Relaxed surfaces of LiFe3Rh4 (Im-3m)

Miller indices refer to the conventional cell with roughly a = 5.9 Å. A slab's termination, or an adsorbate's site, needn't be the most stable one. Unless it was free, the lattice is the bulk crystal's, which may come from another functional.

A (110) slab (9 Fe, 3 Li and 12 Rh atoms, net moment 41.1 μB), relaxed in r2SCAN with the first 8 atoms held:
24
Lattice="5.144 0 0 -1.7147 4.8498 0 0 0 24.8402" pbc="T T F"
Li 0 0 11.37
Rh 2.572 0 11.37
Rh -0.857 2.425 11.37
Fe 1.715 2.425 11.37
Rh 0.857 1.212 13.47
Fe 3.429 1.212 13.47
Fe 0 3.637 13.47
Rh 2.572 3.637 13.47
Li 1.715 2.425 6.92
Fe 0 0 7.189
Rh 2.572 0 7.284
Rh -0.857 2.425 7.284
Rh 0.869 1.229 9.239
Rh 2.56 3.621 9.239
Fe 3.437 1.207 9.275
Fe -0.008 3.643 9.275
Li 1.715 2.425 15.548
Fe 0 0 15.577
Rh 2.572 0 15.579
Rh -0.857 2.425 15.579
Rh 0.847 1.198 17.603
Rh 2.582 3.652 17.603
Fe 3.413 1.224 17.664
Fe 0.016 3.626 17.664

A (211) slab (15 Fe, 5 Li and 20 Rh atoms, net moment 69.2 μB), relaxed in r2SCAN with the first 16 atoms held:
40
Lattice="5.144 0 0 0 8.4002 0 0 0 25.2522" pbc="T T F"
Fe 0 0 10.807
Rh 2.572 0 10.807
Li 0 4.2 10.807
Rh 2.572 4.2 10.807
Rh 0.857 2.1 12.02
Fe 3.429 2.1 12.02
Rh 0.857 6.3 12.02
Fe 3.429 6.3 12.02
Li 1.715 0 13.232
Rh 4.287 0 13.232
Fe 1.715 4.2 13.232
Rh 4.287 4.2 13.232
Fe 0 2.1 14.445
Rh 2.572 2.1 14.445
Fe 0 6.3 14.445
Rh 2.572 6.3 14.445
Fe 5.08 2.089 7.246
Fe 5.08 6.311 7.246
Rh 2.513 2.172 7.322
Rh 2.513 6.228 7.322
Rh 0.865 0 8.348
Li 3.449 0 8.305
Rh 0.826 4.2 8.306
Fe 3.453 4.2 8.353
Fe 1.714 2.104 9.616
Rh 4.291 2.075 9.593
Fe 1.714 6.296 9.616
Rh 4.291 6.325 9.593
Fe 3.437 0 15.638
Rh 0.863 4.2 15.641
Li 3.435 4.2 15.613
Rh 0.839 0 15.693
Fe 1.714 2.104 16.888
Rh 4.315 2.139 16.864
Fe 1.714 6.296 16.888
Rh 4.315 6.261 16.864
Rh 2.691 0 17.909
Rh 2.559 4.2 17.941
Fe 0.056 4.2 18
Li 0.127 0 18.237

A (100) slab (12 Fe, 4 Li and 16 Rh atoms, net moment 55.4 μB), relaxed in r2SCAN with the first 16 atoms held:
32
Lattice="5.9398 0 0 0 5.9398 0 0 0 24.7347" pbc="T T F"
Fe 0 0 10.14
Fe 2.97 0 10.14
Fe 0 2.97 10.14
Li 2.97 2.97 10.14
Rh 1.485 1.485 11.625
Rh 4.455 1.485 11.625
Rh 1.485 4.455 11.625
Rh 4.455 4.455 11.625
Li 0 0 13.11
Fe 2.97 0 13.11
Fe 0 2.97 13.11
Fe 2.97 2.97 13.11
Rh 1.485 1.485 14.595
Rh 4.455 1.485 14.595
Rh 1.485 4.455 14.595
Rh 4.455 4.455 14.595
Li 0 0 6.96
Fe 2.97 0 7.284
Fe 0 2.97 7.284
Fe 2.97 2.97 7.267
Rh 1.477 1.477 8.588
Rh 4.462 1.477 8.588
Rh 1.477 4.462 8.588
Rh 4.462 4.462 8.588
Li 2.97 2.97 16.016
Fe 0 0 16.143
Fe 2.97 0 16.116
Fe 0 2.97 16.116
Rh 1.493 1.493 17.465
Rh 4.447 1.493 17.465
Rh 1.493 4.447 17.465
Rh 4.447 4.447 17.465

A (321) slab (21 Fe, 7 Li and 28 Rh atoms, net moment 96.7 μB), relaxed in r2SCAN with the first 20 atoms held:
56
Lattice="5.144 0 0 -1.7147 12.8315 0 0 0 25.4524" pbc="T T F"
Rh 0.857 0.458 11.139
Fe 3.429 0.458 11.139
Fe 0 6.874 11.139
Rh 2.572 6.874 11.139
Rh 0.857 4.583 11.932
Fe 3.429 4.583 11.932
Li 0 10.998 11.932
Rh 2.572 10.998 11.932
Fe 1.715 2.291 12.726
Rh 4.287 2.291 12.726
Rh 0.857 8.707 12.726
Fe 3.429 8.707 12.726
Fe 0 0 13.52
Rh 2.572 0 13.52
Rh -0.857 6.416 13.52
Li 1.715 6.416 13.52
Fe 0 4.124 14.314
Rh 2.572 4.124 14.314
Rh -0.857 10.54 14.314
Fe 1.715 10.54 14.314
Li 1.594 12.089 7.023
Rh -0.953 11.887 7.357
Fe -0.025 9.654 8.007
Rh 0.862 3.193 8.1
Fe 3.365 3.211 8.055
Rh 2.495 9.687 8.06
Li 3.4 7.198 8.516
Fe 1.697 0.944 8.739
Rh 4.247 0.978 8.777
Rh 0.827 7.365 8.866
Fe 1.724 5.048 9.529
Rh 0.849 11.489 9.519
Rh 4.291 4.994 9.575
Fe 3.401 11.467 9.581
Rh -0.893 9.141 10.322
Fe 1.694 9.17 10.342
Li -0.009 2.74 10.395
Rh 2.556 2.749 10.368
Rh 0.865 1.841 15.105
Li 3.441 1.829 15.071
Fe 0.005 8.247 15.087
Rh 2.574 8.268 15.115
Fe 3.396 5.934 15.939
Fe 0.021 12.386 15.875
Rh 2.591 12.355 15.895
Rh 0.867 5.934 15.967
Rh 4.318 3.664 16.622
Fe 1.75 3.659 16.691
Rh 0.87 10.077 16.724
Li 3.425 10.069 16.779
Rh -0.798 7.743 17.323
Rh 2.611 1.356 17.401
Fe 1.781 7.805 17.412
Fe 0.009 1.42 17.461
Rh -0.818 12.057 18.132
Fe 1.767 11.941 18.198
